Relaxed structures from a DFT study of these cases:
- rutile TiO2 with 1 La for Ti and 1 V for Ti in 8 formula units; lowest arrangement found, stress-free
- anatase TiO2 with 1 La for Ti and 1 V for Ti in 8 formula units; lowest arrangement found, stress-free
- α-PbO2-type TiO2 with 1 La for Ti and 1 V for Ti in 8 formula units; lowest arrangement found, stress-free

They can include metastable forms, forms that only their symmetry keeps from distorting, and reference structures, such as a clean host or a free molecule. Many lattices were held, and may come from another functional. Learned potentials proposed many of the starting structures, and made any amorphous part.

A crystal, started in the rutile structure (1 La, 16 O, 6 Ti and 1 V atoms), loosely relaxed in PBEsol with the lattice free:
24
Lattice="4.4804 4.4596 0.0067 5.6074 -5.5887 -0.1534 -4.9491 0.4609 -5.8654" pbc="T T T"
Ti 0.075 -0.093 -5.928
O -1.45 -1.309 -5.734
O 1.24 1.481 -5.736
La 2.592 -2.255 -4.614
O 4.292 -0.221 -4.604
O 0.805 -0.809 -4.348
Ti 1.898 2.593 -4.3
O -1.019 0.994 -4.168
O 0.662 3.905 -4.165
V -0.17 0.152 -3.05
Ti 5.207 -0.708 -2.965
O 1.429 1.283 -2.974
O 3.206 3 -2.958
O 1.798 -3.622 -2.789
O 3.788 -1.962 -2.629
O 4.895 -4.887 -1.655
O 4.032 0.376 -1.555
Ti 2.768 1.641 -1.563
O 1.262 -1.109 -1.495
Ti 2.408 -2.426 -1.402
O 5.975 -1.394 -1.276
O 3.47 2.853 -0.332
O 1.522 1.203 -0.221
Ti 0.158 -0.126 -0.05

A crystal, started in the rutile structure (1 La, 16 O, 6 Ti and 1 V atoms), loosely relaxed in PBEsol with the lattice free:
24
Lattice="4.5086 4.5408 -0.0052 5.2973 -5.3295 -0.0653 -4.8566 0.3551 -5.9683" pbc="T T T"
Ti -0.296 4.831 -5.89
O 1.679 -3.516 -5.759
O 3.409 -1.538 -5.626
O -0.794 0.815 -4.685
V 2.646 1.87 -4.647
O 3.871 0.752 -4.518
O 0.466 4.038 -4.469
Ti 2.221 -2.32 -4.41
O 0.957 -1.059 -4.449
O 3.12 3.154 -3.52
O 1.46 1.245 -3.371
Ti -0.04 0.094 -3.152
O 1.754 -3.573 -2.964
O 3.487 -1.812 -2.963
Ti 5.113 -0.662 -2.909
O 4.295 -4.301 -1.774
Ti 3.002 -3.067 -1.63
O 5.945 -1.459 -1.579
O 0.475 -0.926 -1.474
O 4.11 0.335 -1.533
La 2.643 2.172 -1.464
O 3.604 -1.965 -0.127
Ti 4.894 -0.436 -0.077
O 6.435 0.845 -0.091

A crystal, started in the rutile structure (1 La, 16 O, 6 Ti and 1 V atoms), relaxed in PBEsol with the lattice free:
24
Lattice="4.4669 4.489 -0.0195 5.25 -5.273 0.0971 -4.9086 0.4679 -6.1869" pbc="T T T"
O -1.306 -1.34 -5.853
Ti -0.298 0.269 -5.853
O 1.268 1.372 -5.746
O 0.478 4.062 -4.756
Ti 2.17 -2.086 -4.73
O 3.785 0.634 -4.7
O 0.898 -0.851 -4.6
Ti 2.584 1.936 -4.513
O -0.984 0.923 -4.36
O 1.44 -3.328 -3.511
O 3.409 -1.517 -3.384
V 4.965 -0.472 -3.364
Ti -0.002 0.045 -2.979
O 1.501 1.279 -2.963
O 3.241 2.985 -2.98
O 5.676 -0.908 -1.915
O 4.377 -4.372 -1.475
La 2.544 -2.818 -1.546
O 0.918 -0.895 -1.462
Ti 2.577 1.936 -1.481
O 3.824 0.707 -1.172
Ti 0.035 0.013 -0.172
O 6.549 -3.779 0.001
O 8.268 -2.061 -0.01

A crystal, started in the rutile structure (1 La, 16 O, 6 Ti and 1 V atoms), relaxed in r2SCAN+rVV10 with the lattice free:
24
Lattice="4.4733 4.4884 -0.0142 5.1516 -5.1669 0.0662 -4.8467 0.3917 -6.2224" pbc="T T T"
O -1.316 -1.331 -5.894
Ti -0.301 0.263 -5.868
O 1.275 1.345 -5.787
Ti 2.164 -2.098 -4.774
O 3.775 0.662 -4.764
O 0.56 3.951 -4.781
O 0.887 -0.862 -4.616
Ti 2.563 1.956 -4.553
O -0.992 0.942 -4.393
O 1.42 -3.338 -3.552
O 3.387 -1.484 -3.429
V 4.966 -0.487 -3.401
Ti 0 0.052 -2.988
O 1.5 1.284 -2.989
O 3.238 3.001 -3.005
O 5.676 -0.966 -1.977
La 2.463 -2.74 -1.565
O 4.292 -4.26 -1.511
O 0.897 -0.869 -1.478
Ti 2.567 1.968 -1.508
O 3.834 0.743 -1.224
Ti 0.019 0.035 -0.155
O 6.466 -3.684 -0.029
O 8.173 -1.951 -0.035

A crystal, started in the rutile structure (1 La, 16 O, 6 Ti and 1 V atoms), relaxed in LDA with the lattice free:
24
Lattice="4.4454 4.4644 -0.017 5.0953 -5.1154 0.0712 -4.8056 0.3831 -6.1283" pbc="T T T"
O -1.307 -1.337 -5.823
Ti -0.288 0.24 -5.826
O 1.257 1.346 -5.678
Ti 2.154 -2.071 -4.697
O 3.744 0.647 -4.655
O 0.569 3.924 -4.695
O 0.876 -0.847 -4.556
Ti 2.547 1.957 -4.479
O -0.989 0.924 -4.354
O 1.395 -3.307 -3.512
O 3.364 -1.484 -3.351
V 4.906 -0.455 -3.327
Ti -0.008 0.068 -2.964
O 3.2 3.008 -2.965
O 1.473 1.298 -2.944
O 5.629 -0.875 -1.878
O 4.245 -4.211 -1.472
La 2.403 -2.753 -1.536
O 0.895 -0.869 -1.471
Ti 2.545 1.973 -1.49
O 3.816 0.757 -1.237
Ti 0.038 0.025 -0.15
O 6.409 -3.646 -0.023
O 8.109 -1.916 -0.03

A crystal, started in the columbite structure (LaTi6VO16), loosely relaxed in PBEsol with the lattice free:
{"group": "C2", "cell": {"a": 9.374, "b": 11.22, "c": 4.95, "beta": 91.1}, "sites": [["La", "2b", 0, 0.6143, 0.5], ["O", "4c", 0.1071, 0.0528, 0.83], ["O", "4c", 0.1126, 0.432, 0.3199], ["O", "4c", 0.1146, 0.3176, 0.839], ["O", "4c", 0.1157, 0.9418, 0.3223], ["O", "4c", 0.129, 0.5526, 0.885], ["O", "4c", 0.1296, 0.8046, 0.7974], ["O", "4c", 0.1321, 0.1884, 0.341], ["O", "4c", 0.1738, 0.7133, 0.2867], ["Ti", "2a", 0, 0.9063, 0], ["Ti", "2b", 0, 0.087, 0.5], ["Ti", "4c", 0.235, 0.1551, 0.0126], ["Ti", "4c", 0.2493, 0.3422, 0.5016], ["V", "2a", 0, 0.4093, 0]]}

A crystal, started in the columbite structure (1 La, 16 O, 6 Ti and 1 V atoms), loosely relaxed in PBEsol with the lattice free:
24
Lattice="-0.1062 0.025 4.9915 4.6283 5.5384 -0.0704 -4.8303 5.7053 0.1263" pbc="T T T"
O 3.826 5.045 0.041
O -1.247 2.087 0.412
O -1.19 4.893 0.506
O -1.465 7.661 0.457
V -0.078 0.99 1.081
La 2.221 4.038 1.242
Ti -2.449 3.825 1.42
Ti -0.318 6.566 1.392
O 1.085 1.91 1.96
O -3.663 4.922 2.11
O 1.104 7.697 2.147
O 0.611 5.153 2.316
O 3.6 5.932 2.44
O -1.483 3.416 2.997
O -1.405 6.338 2.959
O -1.321 8.995 3.172
Ti -0.189 10.316 3.636
Ti -0.241 4.613 3.835
Ti -2.556 7.478 3.857
Ti 1.855 7.557 3.851
O 1.043 3.397 4.215
O 1.074 8.994 4.628
O -3.808 6.405 4.654
O 0.858 6.22 4.762

A crystal, started in the columbite structure (1 La, 16 O, 6 Ti and 1 V atoms), loosely relaxed in PBEsol with the lattice free:
24
Lattice="0.1222 -0.0524 4.9935 4.7462 5.5719 0.055 -4.7477 5.5738 -0.1711" pbc="T T T"
O -1.59 7.872 0.038
O -1.185 2.053 0.373
O -1.06 4.799 0.362
O 3.702 4.867 0.375
Ti 2.344 3.779 1.12
Ti 0.102 0.934 1.154
La 0.014 6.856 1.193
Ti -2.163 3.751 1.303
O 1.327 2.017 2.022
O -3.595 4.817 1.963
O 1.144 4.805 2.085
O 1.717 7.779 2.391
O -1.217 8.901 2.556
O -1.083 3.376 2.895
O 3.778 6.148 2.901
O -1.085 6.111 3.104
Ti -0.168 10.289 3.421
Ti -2.4 7.327 3.531
Ti 0.098 4.512 3.648
V 2.442 7.465 3.932
O -3.607 6.109 4.375
O 1.516 6.115 4.362
O 1.317 3.447 4.542
O 1.52 8.681 4.838

A crystal, started in the columbite structure (1 La, 16 O, 6 Ti and 1 V atoms), loosely relaxed in PBEsol with the lattice free:
24
Lattice="0.1168 -0.0271 4.8966 5.2017 5.8227 0.0781 -4.638 5.3574 -0.1387" pbc="T T T"
O -0.89 5.039 0.227
O -0.923 7.851 0.202
O 3.631 5.351 0.446
O -0.933 2.029 0.639
Ti -1.845 3.766 1.036
Ti 2.571 4.016 1.226
V 0.309 6.744 1.18
Ti 0.434 1.035 1.419
O -3.423 4.678 1.608
O 1.297 7.846 1.859
O 1.289 5.189 1.962
O 1.52 2.265 2.084
O -0.878 3.689 2.641
O -1.182 9.01 2.598
O -0.767 6.364 2.674
O 4.318 6.541 3.009
Ti 0.278 4.712 3.541
Ti -2.104 7.397 3.618
La 0.704 9.733 3.685
O -3.235 6.208 4.41
Ti 3.234 6.964 4.379
O 1.54 3.595 4.473
O 1.359 6.342 4.541
O 2.563 8.731 4.504

A crystal, started in the columbite structure (1 La, 16 O, 6 Ti and 1 V atoms), loosely relaxed in PBEsol with the lattice free:
24
Lattice="-0.1117 -0.0829 4.9446 4.6148 5.5164 -0.1972 -4.7142 5.5974 0.0121" pbc="T T T"
O -1.141 4.959 -0.01
O 3.498 4.887 0.303
O -1.449 2.288 0.431
O -1.301 7.698 0.761
Ti 2.355 3.731 1.131
Ti 0.052 6.443 1.055
Ti -0.251 1.119 1.307
Ti -2.198 4.045 1.345
O 0.978 2.274 1.934
O 1.141 4.897 1.97
O 1.117 7.649 1.965
O -1.149 5.534 2.272
O -3.662 5.009 2.399
O 3.431 6.181 2.777
O -1.391 3.256 2.863
O -1.274 9.161 2.894
Ti 0.034 4.392 3.504
Ti 2.18 7.265 3.48
La -2.305 7 3.585
V -0.075 10.121 3.69
O 0.745 6.201 4.284
O 1.195 3.418 4.499
O 0.987 9.045 4.492
O -4.01 6.105 4.811

A crystal, started in the columbite structure (1 La, 16 O, 6 Ti and 1 V atoms), relaxed in PBEsol with the lattice free:
24
Lattice="0.054 0.0048 4.9264 4.7265 5.6342 0.055 -4.6888 5.603 -0.0455" pbc="T T T"
O -1.591 2.364 0.213
O -1.047 4.972 0.357
O -1.263 7.738 0.368
O 3.623 4.889 0.466
Ti -2.388 3.87 1.102
La 0.052 1.302 1.221
Ti 0.107 6.595 1.191
Ti 2.416 3.876 1.319
O 1.271 7.749 2.035
O -3.589 4.877 2.051
O 1.086 4.995 2.135
O 1.625 2.384 2.395
O -1.18 3.426 2.718
O -0.998 6.3 2.882
O -1.117 9.104 2.873
O 3.594 6.277 3.207
Ti 0.053 4.479 3.724
V -2.091 7.363 3.701
Ti 2.301 7.478 3.676
Ti 0.016 10.234 3.658
O -3.255 6.262 4.246
O 1.09 6.272 4.545
O 1.252 9.193 4.531
O 1.235 3.433 4.755

A crystal, started in the columbite structure (1 La, 16 O, 6 Ti and 1 V atoms), loosely relaxed in r2SCAN+rVV10 with the lattice free:
24
Lattice="0.0531 0.0031 4.9376 4.7245 5.6372 0.0523 -4.6895 5.608 -0.0467" pbc="T T T"
O -1.585 2.377 0.196
O -1.053 4.979 0.354
O -1.27 7.743 0.367
O 3.615 4.893 0.464
Ti -2.392 3.872 1.104
La 0.049 1.312 1.226
Ti 0.106 6.594 1.192
Ti 2.423 3.878 1.322
O 1.272 7.753 2.032
O -3.583 4.881 2.055
O 1.089 5.001 2.141
O 1.623 2.391 2.416
O -1.178 3.426 2.717
O -1.004 6.303 2.882
O -1.108 9.108 2.875
O 3.583 6.275 3.211
Ti 0.054 4.48 3.733
V -2.093 7.362 3.708
Ti 2.294 7.478 3.682
Ti 0.016 10.241 3.663
O -3.254 6.263 4.252
O 1.239 9.191 4.539
O 1.085 6.271 4.555
O 1.232 3.437 4.769

A crystal, started in the columbite structure (1 La, 16 O, 6 Ti and 1 V atoms), loosely relaxed in LDA with the lattice free:
24
Lattice="0.0666 -0.001 4.8975 4.6854 5.5494 0.0607 -4.6487 5.5193 -0.0641" pbc="T T T"
O -1.549 2.346 0.163
O -1.03 4.906 0.348
O -1.266 7.624 0.378
O 3.605 4.825 0.469
Ti -2.371 3.802 1.083
La 0.051 1.299 1.217
Ti 0.101 6.481 1.182
Ti 2.417 3.81 1.324
O -3.555 4.813 2.024
O 1.282 7.643 1.994
O 1.079 4.925 2.116
O 1.594 2.363 2.416
O -1.166 3.37 2.672
O -1.094 8.946 2.845
O -0.979 6.204 2.863
O 3.56 6.162 3.18
Ti 2.276 7.37 3.64
Ti 0.028 10.088 3.627
Ti 0.069 4.402 3.699
V -2.076 7.263 3.683
O -3.226 6.141 4.209
O 1.086 6.158 4.503
O 1.248 9.03 4.494
O 1.258 3.361 4.737
